Relaxed structures: Fm-3m Rh2P(111) on C2/m TaAs2(100)

4 cells of Rh2P(111) on 2 of TaAs2(100), with [1-21] along [010]; the film is strained by +1.2% and +0.1% in the plane and −0.6% along its normal. The learned potential PET-MAD placed the film on the substrate, for up to three pairs of terminations. DFT then relaxed up to 6 Å on each side of the interface, with the rest of the substrate held and the rest of the film rigid, and the same atoms of each slab alone.

The interface (24 As, 16 P, 32 Rh and 12 Ta atoms), relaxed in r2SCAN+rVV10:
84
Lattice="6.8122 0 0 0 7.7801 0 0 0 38.4" pbc="T T F"
As 0.004 5.865 7.635
As 3.41 5.865 7.635
As 1.708 2.579 7.921
As 5.114 2.579 7.921
Ta 1.707 7.695 8.225
Ta 5.113 7.695 8.225
Ta 0.002 3.839 9.546
Ta 3.408 3.839 9.546
As 0.003 1.185 9.751
As 3.409 1.185 9.751
As 1.707 5.897 10.142
As 5.113 5.897 10.142
As 1.706 3.361 11.617
As 5.112 3.361 11.617
As 0.003 0.305 12.055
As 3.409 0.305 12.055
Ta 0.002 5.419 12.166
Ta 3.408 5.419 12.166
Ta 1.702 1.522 13.659
Ta 5.116 1.525 13.665
As 1.702 6.626 13.822
As 5.127 6.63 13.819
As 3.419 3.584 14.17
As 6.796 3.579 14.167
As 3.43 1.039 15.693
As 6.806 1.053 15.741
As 1.667 5.742 16.11
Ta 1.701 3.105 16.17
As 5.105 5.77 16.161
Ta 5.103 3.106 16.25
Ta 3.387 6.93 17.7
Ta 0.066 6.973 17.814
As 1.768 1.172 17.889
As -0.001 4.273 17.977
As 3.328 4.252 17.983
As 5.097 1.06 18.158
Rh 5.069 3.124 19.541
Rh 1.621 5.075 19.7
Rh 4.961 6.994 19.948
Rh 1.563 1.07 20.164
P 0.425 6.915 20.63
P 0.506 3.063 20.708
P 3.928 5.044 20.733
P 3.827 1.119 20.804
Rh 2.8 3.14 21.383
Rh 6.176 4.972 21.381
Rh 6.053 1.231 21.484
Rh 2.737 6.881 21.503
Rh 0.52 3.103 23.04
Rh 0.431 6.968 22.98
Rh 3.837 1.145 23.079
Rh 3.939 4.993 23.066
P 6.155 1.134 23.83
P 2.757 3.087 23.833
P 6.18 5.032 23.826
P 2.738 6.963 23.839
Rh 1.598 1.121 24.612
Rh 5.055 3.063 24.61
Rh 1.637 5.046 24.599
Rh 5.023 6.974 24.614
Rh 6.183 1.134 26.191
Rh 2.777 3.079 26.191
Rh 6.183 5.024 26.191
Rh 2.777 6.969 26.191
P 1.642 1.136 26.966
P 5.048 3.081 26.966
P 1.642 5.026 26.966
P 5.048 6.971 26.966
Rh 3.918 1.134 27.749
Rh 0.512 3.079 27.749
Rh 3.918 5.024 27.749
Rh 0.512 6.969 27.749
Rh 1.661 1.133 29.308
Rh 5.067 3.078 29.308
Rh 1.661 5.023 29.308
Rh 5.067 6.968 29.308
P 3.933 1.132 30.117
P 0.527 3.077 30.117
P 3.933 5.022 30.117
P 0.527 6.967 30.117
Rh 6.209 1.132 30.825
Rh 2.803 3.077 30.825
Rh 6.209 5.022 30.825
Rh 2.803 6.967 30.825

The slab of C2/m TaAs2(100) alone (24 As and 12 Ta atoms), relaxed in r2SCAN+rVV10:
36
Lattice="6.8122 0 0 0 7.7801 0 0 0 24" pbc="T T F"
As 0.004 5.865 6.725
As 3.41 5.865 6.725
As 1.708 2.579 7.01
As 5.114 2.579 7.01
Ta 1.707 7.695 7.315
Ta 5.113 7.695 7.315
Ta 0.002 3.839 8.636
Ta 3.408 3.839 8.636
As 0.003 1.185 8.841
As 3.409 1.185 8.841
As 1.707 5.897 9.232
As 5.113 5.897 9.232
As 1.706 3.361 10.706
As 5.112 3.361 10.706
As 0.003 0.305 11.145
As 3.409 0.305 11.145
Ta 0.002 5.419 11.255
Ta 3.408 5.419 11.255
Ta 1.706 1.536 12.76
Ta 5.112 1.536 12.76
As 1.705 6.639 12.885
As 5.111 6.639 12.885
As 0.002 3.588 13.298
As 3.408 3.588 13.298
As 0.002 1.073 14.814
As 3.408 1.073 14.814
As 1.705 5.722 15.183
As 5.111 5.723 15.183
Ta 1.706 3.099 15.37
Ta 5.112 3.099 15.37
Ta 0.002 7.018 16.693
Ta 3.408 7.018 16.693
As 0.002 4.345 17.057
As 3.409 4.345 17.057
As 1.705 1.018 17.36
As 5.111 1.018 17.361

The strained slab of Fm-3m Rh2P(111) alone (16 P and 32 Rh atoms), relaxed in r2SCAN+rVV10:
48
Lattice="6.8122 0 0 0 7.7801 0 0 0 24" pbc="T T F"
Rh 1.59 1.121 6.582
Rh 4.996 3.066 6.582
Rh 1.59 5.011 6.582
Rh 4.996 6.956 6.582
P 3.866 1.121 7.278
P 0.46 3.066 7.278
P 3.866 5.011 7.278
P 0.46 6.956 7.278
Rh 6.141 1.121 8.085
Rh 2.735 3.066 8.085
Rh 6.141 5.011 8.085
Rh 2.735 6.956 8.085
Rh 3.88 1.121 9.649
Rh 0.474 3.066 9.649
Rh 3.88 5.011 9.649
Rh 0.474 6.956 9.649
P 6.15 1.122 10.427
P 2.744 3.067 10.427
P 6.15 5.012 10.427
P 2.744 6.957 10.427
Rh 1.617 1.122 11.209
Rh 5.023 3.067 11.209
Rh 1.617 5.012 11.209
Rh 5.023 6.957 11.209
Rh 6.17 1.123 12.788
Rh 2.763 3.068 12.788
Rh 6.17 5.013 12.788
Rh 2.763 6.958 12.788
P 1.628 1.125 13.563
P 5.034 3.07 13.563
P 1.628 5.015 13.563
P 5.034 6.96 13.563
Rh 3.904 1.123 14.346
Rh 0.498 3.068 14.346
Rh 3.904 5.013 14.346
Rh 0.498 6.958 14.346
Rh 1.647 1.122 15.905
Rh 5.053 3.067 15.905
Rh 1.647 5.012 15.905
Rh 5.053 6.957 15.905
P 3.919 1.121 16.713
P 0.513 3.066 16.713
P 3.919 5.011 16.713
P 0.513 6.956 16.713
Rh 6.195 1.121 17.421
Rh 2.789 3.066 17.421
Rh 6.195 5.011 17.421
Rh 2.789 6.956 17.421
